Relaxed structures: I4/mmm Ba4As2O(101) on Pmc21 AlGaN2(010) [wurtzite (10-10)]

2 cells of Ba4As2O(101) on 6 of AlGaN2(010), with [1-1-1] along [100]; the film is strained by +3.8% and +0.0% in the plane and −0.6% along its normal. The learned potential PET-MAD placed the film on the substrate, for up to three pairs of terminations. DFT then relaxed up to 6 Å on each side of the interface, with the rest of the substrate held and the rest of the film rigid, and the same atoms of each slab alone.

The interface (48 Al, 20 As, 40 Ba, 48 Ga, 96 N and 10 O atoms), relaxed in r2SCAN+rVV10:
262
Lattice="-9.4244 0 0 -3.1415 -10.1755 0 0 0 57.6" pbc="T T F"
N -9.424 -8.211 6.587
N -6.283 -8.211 6.587
N -3.141 -8.211 6.587
N -9.424 -3.123 6.587
N -6.283 -3.123 6.587
N -3.141 -3.123 6.587
Ga -9.425 -10.006 6.801
Ga -6.283 -10.006 6.801
Ga -3.142 -10.006 6.801
Ga -9.425 -4.918 6.801
Ga -6.283 -4.918 6.801
Ga -3.142 -4.918 6.801
Al -10.994 -7.644 7.35
Al -7.853 -7.644 7.35
Al -4.711 -7.644 7.35
Al -7.853 -2.557 7.35
Al -4.711 -2.557 7.35
Al -1.57 -2.557 7.35
N -10.995 -5.753 7.456
N -7.853 -5.753 7.456
N -4.712 -5.753 7.456
N -7.853 -0.666 7.456
N -4.712 -0.666 7.456
N -1.57 -0.666 7.456
N -10.995 -8.281 9.191
N -7.854 -8.281 9.191
N -4.713 -8.281 9.191
N -7.854 -3.193 9.191
N -4.713 -3.193 9.191
N -1.571 -3.193 9.191
Al -10.995 -10.164 9.275
Al -7.854 -10.164 9.275
Al -4.712 -10.164 9.275
Al -7.854 -5.076 9.275
Al -4.712 -5.076 9.275
Al -1.571 -5.076 9.275
Ga -9.425 -7.645 10.119
Ga -6.283 -7.645 10.119
Ga -3.142 -7.645 10.119
N -9.425 -5.677 10.101
N -6.283 -5.677 10.101
N -3.142 -5.677 10.101
Ga -9.425 -2.558 10.119
Ga -6.283 -2.558 10.119
Ga -3.142 -2.558 10.119
N -9.425 -0.589 10.101
N -6.283 -0.589 10.101
N -3.142 -0.589 10.101
Ga -9.424 -10.173 11.959
Ga -6.283 -10.173 11.959
Ga -3.142 -10.173 11.959
N -9.424 -8.212 11.988
N -6.283 -8.212 11.988
N -3.142 -8.212 11.988
Ga -9.424 -5.086 11.959
Ga -6.283 -5.086 11.959
Ga -3.142 -5.086 11.959
N -9.424 -3.124 11.988
N -6.283 -3.124 11.988
N -3.141 -3.124 11.988
Al -10.995 -7.631 12.86
Al -7.854 -7.631 12.86
Al -4.712 -7.631 12.86
N -10.995 -5.743 12.897
N -7.854 -5.743 12.897
N -4.712 -5.743 12.897
Al -7.854 -2.544 12.86
Al -4.712 -2.544 12.86
Al -1.571 -2.544 12.86
N -7.854 -0.655 12.897
N -4.712 -0.655 12.897
N -1.571 -0.655 12.897
N -10.995 -8.287 14.625
N -7.854 -8.287 14.625
N -4.712 -8.287 14.625
N -7.854 -3.199 14.625
N -4.712 -3.199 14.625
N -1.571 -3.199 14.625
Al -7.854 -5.088 14.662
Al -4.712 -5.088 14.662
Al -1.571 -5.088 14.662
Al -7.854 0 14.662
Al -4.712 0 14.662
Al -1.571 0 14.662
N -9.424 -5.668 15.534
N -6.283 -5.668 15.534
N -3.142 -5.668 15.534
N -9.424 -0.58 15.534
N -6.283 -0.58 15.534
N -3.141 -0.58 15.534
Ga -9.424 -7.629 15.563
Ga -6.283 -7.629 15.563
Ga -3.142 -7.629 15.563
Ga -9.424 -2.542 15.563
Ga -6.283 -2.542 15.563
Ga -3.142 -2.542 15.563
Ga -9.424 -10.173 17.394
Ga -6.283 -10.173 17.394
Ga -3.142 -10.173 17.394
N -9.424 -8.212 17.423
N -6.283 -8.212 17.423
N -3.142 -8.212 17.423
Ga -9.424 -5.086 17.394
Ga -6.283 -5.086 17.394
Ga -3.142 -5.086 17.394
N -9.424 -3.124 17.423
N -6.283 -3.124 17.423
N -3.141 -3.124 17.423
Al -10.995 -7.631 18.295
Al -7.854 -7.631 18.295
Al -4.712 -7.631 18.295
N -10.995 -5.743 18.332
N -7.854 -5.743 18.332
N -4.712 -5.743 18.332
Al -7.854 -2.544 18.295
Al -4.712 -2.544 18.295
Al -1.571 -2.544 18.295
N -7.854 -0.655 18.332
N -4.712 -0.655 18.332
N -1.571 -0.655 18.332
N -10.995 -8.287 20.06
N -7.854 -8.287 20.06
N -4.712 -8.287 20.06
Al -7.854 -5.088 20.097
Al -4.712 -5.088 20.097
Al -1.571 -5.088 20.097
N -7.854 -3.199 20.06
N -4.712 -3.199 20.06
N -1.571 -3.199 20.06
Al -7.854 0 20.097
Al -4.712 0 20.097
Al -1.571 0 20.097
Ga -9.424 -7.629 20.998
Ga -6.283 -7.629 20.998
Ga -3.142 -7.629 20.998
N -9.424 -5.668 20.969
N -6.283 -5.668 20.969
N -3.142 -5.668 20.969
Ga -9.424 -2.542 20.998
Ga -6.283 -2.542 20.998
Ga -3.142 -2.542 20.998
N -9.424 -0.58 20.969
N -6.283 -0.58 20.969
N -3.141 -0.58 20.969
Ga -12.552 -10.16 22.808
Ga -9.418 -10.171 22.829
Ga -6.295 -10.168 22.822
Ga -9.429 -5.088 22.81
Ga -6.275 -5.099 22.826
Ga -3.155 -5.106 22.838
N -6.296 -3.136 22.846
N -9.438 -8.214 22.854
N -6.261 -8.213 22.865
N -3.142 -8.207 22.896
N -9.412 -3.125 22.872
N -3.143 -3.135 22.851
Al -7.852 -7.628 23.692
N -10.988 -5.74 23.741
N -7.866 -5.737 23.714
Al -7.832 -2.53 23.733
Al -4.734 -2.535 23.68
Al -1.573 -2.541 23.679
N -4.711 -0.653 23.744
N -1.556 -0.653 23.714
Al -10.988 -7.627 23.767
Al -4.711 -7.616 23.79
N -4.72 -5.741 23.769
N -7.861 -0.642 23.75
N -7.856 -8.293 25.423
N -4.731 -3.231 25.427
Al -10.974 -10.174 25.533
Al -4.692 -10.161 25.457
Al -10.98 -5.141 25.521
Al -7.858 -5.123 25.485
N -1.577 -3.218 25.523
Al -7.873 -10.171 25.567
N -10.968 -8.269 25.609
N -4.702 -8.274 25.646
Al -4.752 -5.128 25.589
N -7.839 -3.21 25.562
Ga -3.208 -2.409 26.137
Ga -9.423 -2.399 26.2
N -3.132 -5.654 26.349
N -6.296 -0.618 26.34
N -3.102 -0.59 26.295
Ga -9.328 -7.564 26.424
N -9.425 -5.653 26.417
N -6.342 -5.677 26.373
N -9.427 -0.556 26.406
Ga -6.377 -7.567 26.476
Ga -6.194 -2.522 26.491
Ga -3.101 -7.536 26.557
Ba -4.892 -10.07 28.483
Ba -7.987 -5.032 28.607
As -7.575 -8.236 28.671
Ba -2.596 -4.74 28.661
As -5.388 -3.044 28.831
Ba -7.176 -0.229 28.765
As -2.795 -7.785 29.465
As -0.743 -2.384 30.192
Ba -5.502 -6.513 30.981
Ba -3.958 -1.187 31.054
Ba -9.223 -7.834 31.363
O -7.924 -5.529 31.513
Ba -7.293 -2.949 31.532
O -6.56 -0.309 31.579
Ba -12.402 -9.902 32.356
Ba -10.762 -4.409 32.709
As -6.057 -8.804 33.374
As -4.487 -3.717 33.374
Ba -7.417 -5.629 34.041
Ba -5.846 -0.541 34.041
As -10.354 -7.539 34.71
As -8.783 -2.451 34.71
Ba -3.92 -6.636 35.63
Ba -2.349 -1.548 35.63
Ba -7.501 -8.381 36.487
O -6.713 -5.843 36.485
Ba -5.93 -3.293 36.487
O -5.142 -0.755 36.485
Ba -11.077 -10.129 37.341
Ba -9.507 -5.041 37.341
As -4.649 -9.219 38.264
As -3.078 -4.131 38.264
Ba -6.009 -6.043 38.932
Ba -4.438 -0.955 38.932
As -8.946 -7.954 39.6
As -7.375 -2.866 39.6
Ba -2.512 -7.051 40.521
Ba -0.941 -1.963 40.521
Ba -6.093 -8.795 41.377
O -5.305 -6.258 41.376
Ba -4.522 -3.708 41.377
O -3.734 -1.17 41.376
Ba -8.099 -5.456 42.232
Ba -6.528 -0.368 42.232
As -3.241 -9.633 43.155
As -1.67 -4.546 43.155
Ba -4.601 -6.458 43.823
Ba -3.03 -1.37 43.823
As -7.538 -8.368 44.491
As -5.967 -3.28 44.491
Ba -10.528 -7.465 45.411
Ba -8.957 -2.378 45.411
Ba -4.685 -9.21 46.268
O -3.897 -6.672 46.267
Ba -3.114 -4.122 46.268
O -2.326 -1.584 46.267
Ba -6.699 -5.847 47.011
Ba -5.128 -0.759 47.011
As -11.286 -10.05 48.072
As -9.716 -4.962 48.072
Ba -3.602 -6.753 48.853
Ba -2.031 -1.665 48.853
As -6.202 -8.738 49.167
As -4.631 -3.651 49.167
Ba -9.378 -7.852 49.815
Ba -7.807 -2.765 49.815
O -11.512 -7.178 50.875
O -9.941 -2.09 50.875
Ba -3.471 -9.571 51.045
Ba -1.901 -4.483 51.045

The strained slab of I4/mmm Ba4As2O(101) alone (20 As, 40 Ba and 10 O atoms), relaxed in r2SCAN+rVV10:
70
Lattice="-9.4244 0 0 -3.1415 -10.1755 0 0 0 36" pbc="T T F"
Ba -4.402 -9.331 6.609
Ba -2.831 -4.244 6.611
Ba -8.365 -5.326 7.315
Ba -6.796 -0.241 7.315
As -7.202 -8.487 7.384
As -5.631 -3.399 7.385
As -2.34 -7.173 8.166
As -0.766 -2.085 8.164
Ba -5.301 -6.266 9.396
Ba -3.727 -1.177 9.395
O -8.214 -5.4 9.855
O -6.647 -0.311 9.855
Ba -8.993 -7.941 9.989
Ba -7.42 -2.854 9.991
Ba -12.383 -9.711 10.793
Ba -10.813 -4.623 10.795
As -6.055 -8.82 11.775
As -4.484 -3.732 11.775
Ba -7.414 -5.644 12.443
Ba -5.844 -0.556 12.443
As -10.351 -7.554 13.111
As -8.781 -2.467 13.111
Ba -3.917 -6.652 14.032
Ba -2.347 -1.564 14.032
Ba -7.499 -8.396 14.888
O -6.71 -5.858 14.887
Ba -5.928 -3.308 14.888
O -5.14 -0.771 14.887
Ba -11.075 -10.145 15.743
Ba -9.504 -5.057 15.743
As -4.647 -9.234 16.666
As -3.076 -4.147 16.666
Ba -6.006 -6.059 17.334
Ba -4.436 -0.971 17.334
As -8.943 -7.969 18.002
As -7.372 -2.881 18.002
Ba -2.509 -7.066 18.922
Ba -0.939 -1.978 18.922
Ba -6.091 -8.811 19.779
O -5.302 -6.273 19.778
Ba -4.52 -3.723 19.779
O -3.731 -1.185 19.778
Ba -8.096 -5.471 20.634
Ba -6.525 -0.384 20.634
As -3.238 -9.649 21.557
As -1.668 -4.561 21.557
Ba -4.598 -6.473 22.224
Ba -3.027 -1.385 22.224
As -7.535 -8.384 22.893
As -5.964 -3.296 22.893
Ba -10.525 -7.481 23.813
Ba -8.955 -2.393 23.813
Ba -4.682 -9.226 24.67
O -3.894 -6.688 24.669
Ba -3.112 -4.138 24.67
O -2.323 -1.6 24.669
Ba -6.696 -5.862 25.413
Ba -5.126 -0.774 25.413
As -11.284 -10.065 26.473
As -9.713 -4.978 26.473
Ba -3.6 -6.769 27.255
Ba -2.029 -1.681 27.255
As -6.199 -8.754 27.569
As -4.628 -3.666 27.569
Ba -9.375 -7.868 28.217
Ba -7.804 -2.78 28.217
O -11.509 -7.194 29.277
O -9.939 -2.106 29.277
Ba -3.469 -9.586 29.447
Ba -1.898 -4.499 29.447

The interface (48 Al, 20 As, 40 Ba, 48 Ga, 96 N and 10 O atoms), relaxed in r2SCAN+rVV10:
262
Lattice="-9.4244 0 0 -3.1415 -10.1755 0 0 0 60.48" pbc="T T F"
N -9.424 -8.211 7.832
N -6.283 -8.211 7.832
N -3.141 -8.211 7.832
N -9.424 -3.123 7.832
N -6.283 -3.123 7.832
N -3.141 -3.123 7.832
Ga -9.425 -10.006 8.046
Ga -6.283 -10.006 8.046
Ga -3.142 -10.006 8.046
Ga -9.425 -4.918 8.046
Ga -6.283 -4.918 8.046
Ga -3.142 -4.918 8.046
Al -10.994 -7.644 8.595
Al -7.853 -7.644 8.595
Al -4.711 -7.644 8.595
Al -7.853 -2.557 8.595
Al -4.711 -2.557 8.595
Al -1.57 -2.557 8.595
N -10.995 -5.753 8.701
N -7.853 -5.753 8.701
N -4.712 -5.753 8.701
N -7.853 -0.666 8.701
N -4.712 -0.666 8.701
N -1.57 -0.666 8.701
N -10.995 -8.281 10.437
N -7.854 -8.281 10.437
N -4.713 -8.281 10.437
N -7.854 -3.193 10.437
N -4.713 -3.193 10.437
N -1.571 -3.193 10.437
Al -10.995 -10.164 10.521
Al -7.854 -10.164 10.521
Al -4.712 -10.164 10.521
Al -7.854 -5.076 10.521
Al -4.712 -5.076 10.521
Al -1.571 -5.076 10.521
N -9.425 -5.677 11.346
N -6.283 -5.677 11.346
N -3.142 -5.677 11.346
N -9.425 -0.589 11.346
N -6.283 -0.589 11.346
N -3.142 -0.589 11.346
Ga -9.425 -7.645 11.364
Ga -6.283 -7.645 11.364
Ga -3.142 -7.645 11.364
Ga -9.425 -2.558 11.364
Ga -6.283 -2.558 11.364
Ga -3.142 -2.558 11.364
Ga -9.424 -10.173 13.204
Ga -6.283 -10.173 13.204
Ga -3.142 -10.173 13.204
N -9.424 -8.212 13.233
N -6.283 -8.212 13.233
N -3.142 -8.212 13.233
Ga -9.424 -5.086 13.204
Ga -6.283 -5.086 13.204
Ga -3.142 -5.086 13.204
N -9.424 -3.124 13.233
N -6.283 -3.124 13.233
N -3.141 -3.124 13.233
Al -10.995 -7.631 14.105
Al -7.854 -7.631 14.105
Al -4.712 -7.631 14.105
N -10.995 -5.743 14.142
N -7.854 -5.743 14.142
N -4.712 -5.743 14.142
Al -7.854 -2.544 14.105
Al -4.712 -2.544 14.105
Al -1.571 -2.544 14.105
N -7.854 -0.655 14.142
N -4.712 -0.655 14.142
N -1.571 -0.655 14.142
N -10.995 -8.287 15.87
N -7.854 -8.287 15.87
N -4.712 -8.287 15.87
Al -7.854 -5.088 15.907
Al -4.712 -5.088 15.907
Al -1.571 -5.088 15.907
N -7.854 -3.199 15.87
N -4.712 -3.199 15.87
N -1.571 -3.199 15.87
Al -7.854 0 15.907
Al -4.712 0 15.907
Al -1.571 0 15.907
Ga -9.424 -7.629 16.808
Ga -6.283 -7.629 16.808
Ga -3.142 -7.629 16.808
N -9.424 -5.668 16.779
N -6.283 -5.668 16.779
N -3.142 -5.668 16.779
Ga -9.424 -2.542 16.808
Ga -6.283 -2.542 16.808
Ga -3.142 -2.542 16.808
N -9.424 -0.58 16.779
N -6.283 -0.58 16.779
N -3.141 -0.58 16.779
Ga -9.424 -10.173 18.639
Ga -6.283 -10.173 18.639
Ga -3.142 -10.173 18.639
Ga -9.424 -5.086 18.639
Ga -6.283 -5.086 18.639
Ga -3.142 -5.086 18.639
N -9.424 -8.212 18.668
N -6.283 -8.212 18.668
N -3.142 -8.212 18.668
N -9.424 -3.124 18.668
N -6.283 -3.124 18.668
N -3.141 -3.124 18.668
Al -10.995 -7.631 19.54
Al -7.854 -7.631 19.54
Al -4.712 -7.631 19.54
Al -7.854 -2.544 19.54
Al -4.712 -2.544 19.54
Al -1.571 -2.544 19.54
N -10.995 -5.743 19.577
N -7.854 -5.743 19.577
N -4.712 -5.743 19.577
N -7.854 -0.655 19.577
N -4.712 -0.655 19.577
N -1.571 -0.655 19.577
N -10.995 -8.287 21.305
N -7.854 -8.287 21.305
N -4.712 -8.287 21.305
Al -7.854 -5.088 21.342
Al -4.712 -5.088 21.342
Al -1.571 -5.088 21.342
N -7.854 -3.199 21.305
N -4.712 -3.199 21.305
N -1.571 -3.199 21.305
Al -7.854 0 21.342
Al -4.712 0 21.342
Al -1.571 0 21.342
Ga -9.424 -7.629 22.244
Ga -6.283 -7.629 22.244
Ga -3.142 -7.629 22.244
N -9.424 -5.668 22.214
N -6.283 -5.668 22.214
N -3.142 -5.668 22.214
Ga -9.424 -2.542 22.244
Ga -6.283 -2.542 22.244
Ga -3.142 -2.542 22.244
N -9.424 -0.58 22.214
N -6.283 -0.58 22.214
N -3.141 -0.58 22.214
Ga -9.417 -10.17 24.064
Ga -3.151 -10.169 24.071
N -9.445 -8.215 24.116
N -6.265 -8.214 24.104
N -3.116 -8.214 24.109
Ga -9.448 -5.099 24.072
Ga -6.274 -5.092 24.052
Ga -3.131 -5.092 24.078
N -9.422 -3.129 24.098
N -6.28 -3.133 24.101
N -3.156 -3.124 24.112
Ga -3.129 -0.001 24.084
Al -7.865 -7.64 24.935
N -7.848 -5.755 24.934
Al -7.842 -2.533 24.948
Al -1.571 -2.534 24.929
Al -4.671 -7.629 24.958
N -11.005 -5.729 25.023
N -4.715 -5.736 24.984
Al -4.735 -2.533 24.978
N -4.705 -0.65 24.995
N -7.854 -0.648 24.957
N -1.567 -0.644 25.038
Al -11 -7.615 25.051
Al -10.98 -10.169 26.718
N -7.834 -8.296 26.727
Al -7.881 -5.104 26.681
N -7.852 -3.215 26.727
N -1.579 -3.208 26.733
N -4.66 -8.272 26.762
Al -4.698 -5.095 26.762
N -4.734 -3.187 26.81
Al -4.736 -0.016 26.793
Al -4.68 -10.156 26.872
N -11.01 -8.272 26.869
Al -1.585 -5.132 26.865
Ga -6.252 -7.461 27.322
Ga -9.426 -2.42 27.416
Ga -3.128 -2.377 27.42
N -9.393 -5.683 27.567
N -6.303 -5.64 27.606
N -9.369 -0.598 27.629
N -6.299 -0.581 27.584
Ga -9.381 -7.583 27.731
N -3.182 -5.627 27.657
N -3.15 -0.553 27.678
Ga -6.333 -2.483 27.76
Ga -3.169 -7.533 27.896
O -8.988 -8.062 29.518
O -6.618 -2.951 29.545
Ba -8.064 -5.147 29.742
Ba -10.722 -10.158 29.766
Ba -4.274 -4.691 29.972
Ba -6.808 -9.487 30.106
As -3.704 -7.959 30.416
As -1.441 -3.652 31.296
Ba -10.038 -7.166 31.742
Ba -7.755 -2.645 31.981
As -5.485 -0.268 32.745
As -7.034 -5.607 32.913
Ba -4.048 -6.577 33.571
Ba -2.624 -1.584 33.579
O -10.87 -7.189 34.197
Ba -11.352 -9.807 34.419
Ba -9.84 -4.643 34.358
O -8.701 -2.188 34.402
Ba -7.827 -8.037 35.197
Ba -6.256 -2.949 35.197
As -4.831 -8.947 36.12
As -3.26 -3.86 36.12
Ba -11.325 -7.035 36.788
Ba -9.755 -1.948 36.788
As -8.388 -5.125 37.456
As -6.818 -0.037 37.456
Ba -5.398 -6.028 38.376
Ba -3.827 -0.94 38.376
Ba -3.387 -9.371 39.233
O -2.605 -6.821 39.232
Ba -1.817 -4.283 39.233
O -1.034 -1.733 39.232
Ba -9.235 -7.623 40.087
Ba -7.665 -2.535 40.087
As -6.239 -8.533 41.011
As -4.669 -3.445 41.011
Ba -3.309 -6.621 41.678
Ba -1.738 -1.533 41.678
As -11.367 -9.798 42.347
As -9.796 -4.71 42.347
Ba -6.806 -5.613 43.267
Ba -5.235 -0.525 43.267
Ba -4.795 -8.956 44.123
O -4.013 -6.406 44.122
Ba -3.225 -3.868 44.123
O -2.442 -1.319 44.122
Ba -10.644 -7.208 44.978
Ba -9.073 -2.12 44.978
As -7.647 -8.118 45.901
As -6.077 -3.03 45.901
Ba -4.717 -6.206 46.569
Ba -3.147 -1.118 46.569
As -3.351 -9.383 47.237
As -1.78 -4.296 47.237
Ba -8.13 -5.179 48.233
Ba -6.559 -0.091 48.233
Ba -6.274 -8.512 48.999
Ba -4.703 -3.424 48.999
O -5.519 -5.964 49.176
O -3.949 -0.876 49.176
Ba -2.571 -6.835 49.623
Ba -1 -1.747 49.623
As -9.045 -7.731 50.844
As -7.474 -2.643 50.844
As -4.485 -9.057 51.604
As -2.914 -3.969 51.604
Ba -5.656 -5.907 51.713
Ba -4.085 -0.819 51.713
Ba -11.131 -9.888 52.453
Ba -9.56 -4.8 52.453

The strained slab of I4/mmm Ba4As2O(101) alone (20 As, 40 Ba and 10 O atoms), relaxed in r2SCAN+rVV10:
70
Lattice="-9.4244 0 0 -3.1415 -10.1755 0 0 0 36" pbc="T T F"
Ba -8.307 -5.283 6.586
Ba -6.736 -0.193 6.585
O -8.416 -7.818 6.723
O -6.845 -2.728 6.723
Ba -6.301 -8.58 7.801
Ba -4.73 -3.491 7.801
As -3.155 -9.542 8.506
As -1.585 -4.455 8.505
Ba -9.945 -7.577 8.796
Ba -8.375 -2.489 8.794
As -6.636 -5.689 9.505
As -5.065 -0.602 9.506
Ba -3.669 -6.588 10.584
Ba -2.097 -1.5 10.585
Ba -10.969 -10.009 11.381
O -10.063 -7.484 11.385
Ba -9.398 -4.92 11.381
O -8.493 -2.396 11.384
Ba -7.509 -8.231 12.196
Ba -5.938 -3.143 12.196
As -4.513 -9.141 13.119
As -2.942 -4.053 13.119
Ba -11.007 -7.229 13.787
Ba -9.436 -2.141 13.787
As -8.07 -5.318 14.455
As -6.499 -0.231 14.455
Ba -5.079 -6.221 15.375
Ba -3.509 -1.133 15.375
Ba -3.069 -9.564 16.232
O -2.286 -7.014 16.231
Ba -1.498 -4.477 16.232
O -0.716 -1.927 16.231
Ba -8.917 -7.816 17.087
Ba -7.346 -2.728 17.087
As -5.921 -8.726 18.01
As -4.35 -3.638 18.01
Ba -2.99 -6.814 18.677
Ba -1.42 -1.726 18.677
As -11.049 -9.992 19.346
As -9.478 -4.904 19.346
Ba -6.487 -5.806 20.266
Ba -4.917 -0.719 20.266
Ba -4.477 -9.15 21.123
O -3.694 -6.6 21.122
Ba -2.906 -4.062 21.123
O -2.124 -1.512 21.122
Ba -10.325 -7.401 21.977
Ba -8.754 -2.314 21.977
As -7.329 -8.312 22.901
As -5.758 -3.224 22.901
Ba -4.399 -6.399 23.568
Ba -2.828 -1.312 23.568
As -3.032 -9.577 24.236
As -1.462 -4.489 24.236
Ba -7.811 -5.372 25.232
Ba -6.241 -0.285 25.232
Ba -5.955 -8.706 25.998
Ba -4.384 -3.618 25.998
O -5.201 -6.157 26.175
O -3.63 -1.07 26.175
Ba -2.252 -7.028 26.623
Ba -0.682 -1.941 26.623
As -8.726 -7.924 27.843
As -7.155 -2.837 27.843
As -4.166 -9.25 28.603
As -2.595 -4.162 28.603
Ba -5.337 -6.1 28.712
Ba -3.766 -1.012 28.712
Ba -10.812 -10.081 29.452
Ba -9.241 -4.993 29.452
